Relaxed crystal structures

BiBr2F (Immm), relaxed in vdW-DF-cx:
{"group": "Immm", "cell": {"a": 4.144, "b": 4.541, "c": 12.825}, "sites": [["Bi", "2a", 0, 0, 0], ["Br", "4j", 0.5, 0, 0.1564], ["F", "2d", 0.5, 0, 0.5]]}

BiSBr (Pnma), relaxed in vdW-DF-cx:
{"group": "Pnma", "cell": {"a": 8.123, "b": 4.037, "c": 9.756}, "sites": [["Bi", "4c", 0.143, 0.25, 0.1316], ["S", "4c", 0.3322, 0.25, 0.445], ["Br", "4c", 0.0114, 0.25, 0.6728]]}

BiOF (P4/nmm), relaxed in vdW-DF-cx:
{"group": "P4/nmm", "origin": 2, "cell": {"a": 3.745, "c": 6.181}, "sites": [["Bi", "2c", 0.25, 0.25, 0.2103], ["O", "2a", 0.75, 0.25, 0], ["F", "2c", 0.25, 0.25, 0.6494]]}

BiCl2F (Cm), relaxed in vdW-DF-cx:
{"group": "Cm", "cell": {"a": 4.349, "b": 13.346, "c": 3.838, "beta": 116.59}, "sites": [["Bi", "2a", 0, 0, 0], ["F", "2a", 0.5693, 0, 0.2892], ["Cl", "4b", 0.1876, 0.1372, 0.5991]]}

BiSF (Pmn21), relaxed in vdW-DF-cx:
{"group": "Pmn2_1", "cell": {"a": 3.91, "b": 6.972, "c": 3.922}, "sites": [["Bi", "2a", 0, 0.2626, 0], ["S", "2a", 0, 0.8612, 0.9677], ["F", "2a", 0, 0.4997, 0.4757]]}

BiBrF2 (Pmmn), relaxed in vdW-DF-cx:
{"group": "Pmmn", "origin": 2, "cell": {"a": 3.985, "b": 4.411, "c": 10.128}, "sites": [["Bi", "2a", 0.25, 0.25, 0.1764], ["Br", "2b", 0.25, 0.75, 0.6228], ["F", "2b", 0.25, 0.75, 0.2222], ["F", "2b", 0.25, 0.75, 0.951]]}

BiBrF2 (Pmmn), relaxed in vdW-DF-cx:
{"group": "Pmmn", "origin": 2, "cell": {"a": 3.796, "b": 7.154, "c": 6.287}, "sites": [["Bi", "2a", 0.25, 0.25, 0.023], ["Br", "2b", 0.25, 0.75, 0.6412], ["F", "4e", 0.25, 0.5676, 0.1253]]}

BiAsF6 (R3), relaxed in vdW-DF-cx:
{"group": "R3", "cell": {"a": 6.502, "c": 11.937}, "sites": [["Bi", "3a", 0, 0, 0], ["As", "3a", 0, 0, 0.4931], ["F", "9b", 0.2946, 0.423, 0.0723], ["F", "9b", 0.7582, 0.7274, 0.8955]]}

BiClF2 (Cm), relaxed in vdW-DF-cx:
{"group": "Cm", "cell": {"a": 8.043, "b": 3.684, "c": 6.082, "beta": 113.71}, "sites": [["Bi", "2a", 0, 0, 0], ["F", "2a", 0.7278, 0, 0.9941], ["F", "2a", 0.3625, 0, 0.7772], ["Cl", "2a", 0.5386, 0, 0.3493]]}

Bi2ClF5 (Cm), relaxed in vdW-DF-cx:
{"group": "Cm", "cell": {"a": 7.811, "b": 3.842, "c": 8.414, "beta": 89.53}, "sites": [["Bi", "2a", 0.023, 0, 0.202], ["Bi", "2a", 0.5364, 0, 0.7664], ["Cl", "2a", 0.6381, 0, 0.4332], ["F", "2a", 0.3136, 0, 0.1931], ["F", "2a", 0.6219, 0, 0.0728], ["F", "2a", 0.9541, 0, 0.9433], ["F", "2a", 0.2559, 0, 0.7856], ["F", "2a", -0.0526, 0, 0.6435]]}

BiBrF2 (R3m), relaxed in vdW-DF-cx:
{"group": "R3m", "cell": {"a": 4.14, "c": 15.616}, "sites": [["Bi", "3a", 0, 0, 0], ["Br", "3a", 0, 0, 0.1734], ["F", "3a", 0, 0, 0.3661], ["F", "3a", 0, 0, 0.6542]]}

BiClF2 (R3m), relaxed in vdW-DF-cx:
{"group": "R3m", "cell": {"a": 4.12, "c": 14.851}, "sites": [["Bi", "3a", 0, 0, 0], ["Cl", "3a", 0, 0, 0.1716], ["F", "3a", 0, 0, 0.3693], ["F", "3a", 0, 0, 0.6514]]}

Bi2ClF5 (Cm), relaxed in optB86b-vdW:
{"group": "Cm", "cell": {"a": 7.891, "b": 3.776, "c": 9.385, "beta": 107.03}, "sites": [["Bi", "2a", 0.043, 0, 0.195], ["Bi", "2a", 0.4034, 0, 0.7893], ["Cl", "2a", 0.5222, 0, 0.4058], ["F", "2a", 0.7531, 0, 0.18], ["F", "2a", 0.404, 0, 0.0547], ["F", "2a", 0.0371, 0, 0.9383], ["F", "2a", 0.6837, 0, 0.8034], ["F", "2a", 0.9251, 0, 0.6507]]}

BiClF2 (R3m), relaxed in optB86b-vdW:
{"group": "R3m", "cell": {"a": 4.132, "c": 14.94}, "sites": [["Bi", "3a", 0, 0, 0], ["Cl", "3a", 0, 0, 0.1708], ["F", "3a", 0, 0, 0.3687], ["F", "3a", 0, 0, 0.6504]]}

BiF3 (Imm2), relaxed in vdW-DF-cx:
{"group": "Imm2", "cell": {"a": 3.842, "b": 6.223, "c": 4.836}, "sites": [["Bi", "2a", 0, 0, 0], ["F", "2b", 0, 0.5, 0.2525], ["F", "4d", 0, 0.2784, 0.7156]]}

Bi2ClF5 (Cm), relaxed in optB86b-vdW:
{"group": "Cm", "cell": {"a": 7.609, "b": 3.952, "c": 9.044, "beta": 103.94}, "sites": [["Bi", "2a", 0, 0, 0], ["Bi", "2a", 0.5187, 0, 0.45], ["Cl", "2a", 0.9663, 0, 0.7024], ["F", "2a", 0.7152, 0, 0.019], ["F", "2a", 0.3623, 0, 0.9133], ["F", "2a", 0.4899, 0, 0.2071], ["F", "2a", 0.2206, 0, 0.4542], ["F", "2a", 0.8768, 0, 0.3623]]}

BiClF2 (R3m), relaxed in r2SCAN+rVV10:
{"group": "R3m", "cell": {"a": 4.105, "c": 14.887}, "sites": [["Bi", "3a", 0, 0, 0], ["Cl", "3a", 0, 0, 0.1702], ["F", "3a", 0, 0, 0.3677], ["F", "3a", 0, 0, 0.653]]}

Bi2ClF5 (Cm), relaxed in vdW-DF-cx:
{"group": "Cm", "cell": {"a": 7.612, "b": 3.94, "c": 9.014, "beta": 103.65}, "sites": [["Bi", "2a", 0, 0, 0], ["Bi", "2a", 0.5193, 0, 0.4507], ["Cl", "2a", 0.9683, 0, 0.7024], ["F", "2a", 0.7158, 0, 0.0177], ["F", "2a", 0.3642, 0, 0.9133], ["F", "2a", 0.4919, 0, 0.2076], ["F", "2a", 0.2226, 0, 0.4547], ["F", "2a", 0.8796, 0, 0.3628]]}
